Relaxed structures from a DFT study of a free-standing 0.4 nm thick (110) film of CoAl (Pm-3m); 2 atomic layers

They can include metastable forms, forms that only their symmetry keeps from distorting, and reference structures, such as a clean host or a free molecule. Many lattices were held, and may come from another functional.

A film (2 Al and 2 Co atoms), relaxed in PBEsol:
4
Lattice="2.8232 0 0 0 3.9926 0 0 0 17" pbc="T T F"
Al 1.412 0 7.379
Co 0 1.996 7.617
Co 0 0 9.383
Al 1.412 1.996 9.621

A film (2 Al and 2 Co atoms, net moment 1.1 μB), relaxed in PBEsol:
4
Lattice="2.8232 0 0 0 3.9926 0 0 0 17" pbc="T T F"
Al 1.412 0 7.3
Co 0 1.996 7.687
Co 0 0 9.313
Al 1.412 1.996 9.7
